Relaxed surfaces of InTaO3 (Fd-3m)

Miller indices refer to the conventional cell with roughly a = 10.6 Å. A slab's termination, or an adsorbate's site, needn't be the most stable one. Unless it was free, the lattice is the bulk crystal's, which may come from another functional.

A (331) slab (20 In, 60 O and 20 Ta atoms), relaxed in r2SCAN with the first 40 atoms held:
100
Lattice="7.4823 0 0 3.7411 16.3072 0 0 0 26.7322" pbc="T T F"
O 1.871 1.507 11.087
Ta 3.741 0.858 11.24
Ta 7.482 0.858 11.24
In 5.612 9.012 11.24
Ta 9.353 9.012 11.24
O 5.612 0.21 11.393
O 3.277 7.831 11.995
O 7.947 7.831 11.995
O 5.612 13.942 12
O 4.205 2.468 12.305
O 7.018 2.468 12.305
In 1.871 3.862 12.454
Ta 5.612 3.862 12.454
In 3.741 12.016 12.454
In 7.482 12.016 12.454
O 4.205 5.256 12.602
O 7.018 5.256 12.602
O 9.353 10.089 12.908
O 4.205 16.201 12.912
O 7.018 16.201 12.912
O 5.612 7.514 13.515
Ta 3.741 6.866 13.667
Ta 7.482 6.866 13.667
Ta 5.612 15.02 13.667
In 9.353 15.02 13.667
O 1.871 6.218 13.82
O 5.612 3.643 14.427
O 4.205 13.839 14.423
O 7.018 13.839 14.423
O 3.277 8.476 14.733
O 7.947 8.476 14.733
In 3.741 1.717 14.881
In 7.482 1.717 14.881
In 5.612 9.87 14.881
Ta 9.353 9.87 14.881
O 3.277 11.264 15.03
O 7.947 11.264 15.03
O 4.205 5.901 15.34
O 7.018 5.901 15.34
O 5.612 16.097 15.335
In 5.612 8.864 6.611
O 3.302 7.347 7.122
O 7.921 7.347 7.122
O 3.224 10.026 7.431
O 7.999 10.026 7.431
Ta 9.353 8.429 7.577
In 7.55 16.155 7.817
In 11.155 16.155 7.817
In 1.871 2.809 8.008
O 4.15 3.9 8.047
O 7.073 3.9 8.047
O 5.612 15.114 8.229
O 5.612 10.677 8.649
O 9.353 11.948 8.766
Ta 5.612 3.062 8.939
In 3.976 6.039 8.854
In 7.247 6.039 8.854
Ta 3.667 11.162 8.869
Ta 7.557 11.162 8.869
O 9.353 8.157 9.438
O 4.253 1.626 9.493
O 6.971 1.626 9.493
O 4.283 12.888 9.455
O 6.94 12.888 9.455
Ta 5.612 14.256 9.933
O 4.012 15.433 10.266
O 7.211 15.433 10.266
O 5.612 4.085 10.445
O 3.298 10.233 10.451
O 7.925 10.233 10.451
In 9.353 14.218 10.573
O 9.353 13.563 16.004
Ta 3.735 12.865 16.108
Ta 7.488 12.865 16.108
Ta 5.612 4.983 16.228
In 1.871 6.446 16.407
O 5.612 12.216 16.354
O 9.353 9.474 16.812
O 4.158 3.618 17.107
O 7.066 3.618 17.107
O 4.206 14.437 17.234
O 7.017 14.437 17.234
O 3.526 0.966 17.253
O 7.698 0.966 17.253
Ta 5.612 15.724 17.366
O 5.612 6.011 17.713
O 3.185 11.967 17.785
O 8.039 11.967 17.785
Ta 3.747 2.375 18.343
Ta 7.476 2.375 18.343
Ta 9.353 10.49 18.335
In 9.353 14.355 18.484
O 1.871 2.812 18.854
In 5.612 11.55 18.875
O 5.612 2.217 19.058
O 5.612 16.264 19.073
O 3.304 9.66 19.243
O 7.919 9.66 19.243
In 3.834 7.575 19.412
In 7.389 7.575 19.412

A (311) slab (16 In, 48 O and 16 Ta atoms), relaxed in r2SCAN with the first 29 atoms held:
80
Lattice="7.4823 0 0 -3.7411 12.4079 0 0 0 27.6618" pbc="T T F"
O 5.612 3.668 11.834
O 0.464 5.22 11.84
O 3.277 5.22 11.84
O 1.871 7.612 12.241
Ta 0 3.384 12.436
Ta 3.741 3.384 12.436
In -1.871 9.588 12.436
Ta 1.871 9.588 12.436
O 1.871 11.564 12.632
O -0.464 1.548 13.033
O 4.205 1.548 13.033
O 1.871 3.1 13.039
O 0.464 9.444 13.831
O 3.277 9.444 13.831
In 1.871 0.564 14.032
Ta 5.612 0.564 14.032
In 0 6.768 14.032
In 3.741 6.768 14.032
O -0.464 4.092 14.233
O 4.205 4.092 14.233
O -1.871 10.436 15.024
O 0.464 11.988 15.03
O 3.277 11.988 15.03
O 5.612 1.972 15.432
In 1.871 3.948 15.627
Ta 5.612 3.948 15.627
Ta 0 10.152 15.627
Ta 3.741 10.152 15.627
O 5.612 5.924 15.822
In 3.542 6.013 7.207
In 1.72 11.67 7.446
O 4.117 8.138 7.483
In -0.087 5.265 7.618
O 0.504 3.189 7.72
O 3.338 3.083 8.018
O -0.413 10.82 8.367
O 3.902 10.882 8.376
O 1.713 9.333 8.509
O 1.754 0.891 8.746
Ta 1.785 2.95 9.007
Ta 3.59 8.915 9.045
In 5.198 3.097 9.134
Ta -2.004 11.536 9.122
O 1.702 4.888 9.432
Ta 0.035 9.067 9.427
O -1.942 9.256 9.644
O 3.193 7.179 9.799
O 0.364 7.273 9.844
O 0.51 2.629 10.685
O 3.309 2.658 10.67
In 3.91 0.409 10.95
In 7.139 0.435 10.907
In 5.648 6.003 10.901
Ta 1.884 6.182 10.875
O 3.089 9.659 10.951
O 0.369 9.776 11.061
O 1.857 9.9 16.201
O 4.152 8.377 16.49
O -0.577 8.461 16.465
O 4.129 3.822 16.95
O -0.382 3.841 16.953
O -0.578 11.275 17.329
Ta -1.8 7.13 17.403
O -3.251 11.031 17.394
In 2.446 7.774 17.952
O 4.191 6.176 18.244
O -0.488 6.123 18.303
In 4.342 0.158 18.639
In 7.061 0.264 18.697
Ta -1.806 10.553 18.715
Ta 3.819 4.014 18.753
Ta -0.065 4.089 18.753
O -1.849 8.677 18.906
O 3.662 2.177 19.013
O 0.13 2.267 19.038
O 1.892 4.455 19.014
O 5.603 4.154 19.522
O -0.217 10.891 19.801
O -2.843 11.588 19.869
In 0.298 8.727 20.412

A (100) slab (8 In, 24 O and 8 Ta atoms), relaxed in r2SCAN with the first 16 atoms held:
40
Lattice="7.4823 0 0 0 7.4823 0 0 0 25.4815" pbc="T T F"
O 1.871 0 10.752
Ta 0 0 11.418
Ta 3.741 0 11.418
In 0 3.741 11.418
In 3.741 3.741 11.418
O 5.612 0 12.084
O 0.464 1.406 12.741
O 3.277 1.406 12.741
O 0.464 6.076 12.741
O 3.277 6.076 12.741
O 1.871 3.741 13.397
Ta 1.871 1.871 14.063
In 5.612 1.871 14.063
Ta 1.871 5.612 14.063
In 5.612 5.612 14.063
O 1.871 0 14.729
In 3.939 3.736 6.407
In 7.284 3.746 6.407
O 5.613 2.408 7.157
O 5.611 5.074 7.157
O 5.612 0 8.331
Ta 5.612 1.801 8.964
Ta 5.611 5.682 8.964
O 5.612 3.741 9.546
O 4.12 1.459 10.067
O 7.104 1.46 10.067
O 4.12 6.023 10.067
O 7.104 6.023 10.067
O 0.411 2.249 15.415
O 3.33 2.249 15.415
O 0.411 5.233 15.415
O 3.33 5.233 15.415
O 5.612 3.741 15.936
Ta 0.07 3.741 16.517
Ta 3.671 3.741 16.517
O 1.871 3.741 17.15
O 4.279 3.74 18.324
O 6.945 3.742 18.324
In 5.617 2.068 19.075
In 5.606 5.414 19.075

A (111) slab (16 In, 48 O and 16 Ta atoms), relaxed in r2SCAN with the first 28 atoms held:
80
Lattice="7.4823 0 0 0 12.9597 0 0 0 27.1185" pbc="T T F"
In 1.871 1.08 11.647
Ta 5.612 1.08 11.647
Ta 0 4.32 11.647
Ta 3.741 4.32 11.647
Ta 1.871 7.56 11.647
In 5.612 7.56 11.647
Ta 0 10.8 11.647
Ta 3.741 10.8 11.647
O 1.871 3.776 12.032
O 0.464 6.212 12.032
O 3.277 6.212 12.032
O 5.612 10.256 12.032
O 4.205 12.692 12.032
O 7.018 12.692 12.032
O 5.612 1.616 13.559
O 4.205 4.052 13.559
O 7.018 4.052 13.559
O 1.871 8.096 13.559
O 0.464 10.532 13.559
O 3.277 10.532 13.559
In 0 0 14.702
In 3.741 0 14.702
In 1.871 3.24 14.702
Ta 5.612 3.24 14.702
In 0 6.48 14.702
In 3.741 6.48 14.702
Ta 1.871 9.72 14.702
In 5.612 9.72 14.702
O 1.89 5.471 7.145
O 5.876 12.426 7.225
In 6.775 1.447 7.848
O 5.272 9.692 8.196
In 2.968 9.247 8.439
In 5.719 4.842 8.574
In 6.674 8.105 8.64
Ta 5.592 11.518 8.761
In 3.703 1.966 8.883
Ta 1.879 5.418 8.889
In 1.763 12.257 8.97
O 3.349 4.462 9.609
O 0.339 4.589 9.611
O 1.998 7.136 9.65
O 7.218 11.103 9.637
O 5.603 0.435 9.719
O 3.869 11.324 9.667
O 4.2 2.425 11.136
O 5.599 4.854 11.112
O 6.989 2.456 11.249
O 0.476 8.907 11.224
O 3.261 8.949 11.153
O 1.847 11.366 11.241
O 7.038 2.519 15.727
O 4.142 2.554 15.711
O 5.619 5.039 15.738
O 0.365 8.928 15.781
O 3.202 9.003 15.758
O 1.773 11.423 15.804
O 4.158 6.807 17.2
In 1.477 5.135 17.33
O 5.577 9.263 17.29
In 5.774 12.47 17.277
O 3.142 0.321 17.477
O 1.826 2.86 17.479
Ta 5.486 5.456 17.568
Ta 0 8.768 17.632
Ta 1.875 11.843 17.636
O 0.435 0.285 17.66
O 6.819 6.917 17.87
O 5.57 1.554 17.983
O 7.024 4.254 18.013
Ta 3.756 8.668 18.002
Ta 3.663 2.233 18.098
Ta 7.466 2.252 18.132
O 1.77 8.2 18.057
O 4.258 4.176 18.174
O 0.394 10.584 18.174
O 3.165 10.601 18.187
O 4.266 8.262 19.602
O 3.351 1.967 19.761
O 0.227 2.173 19.825
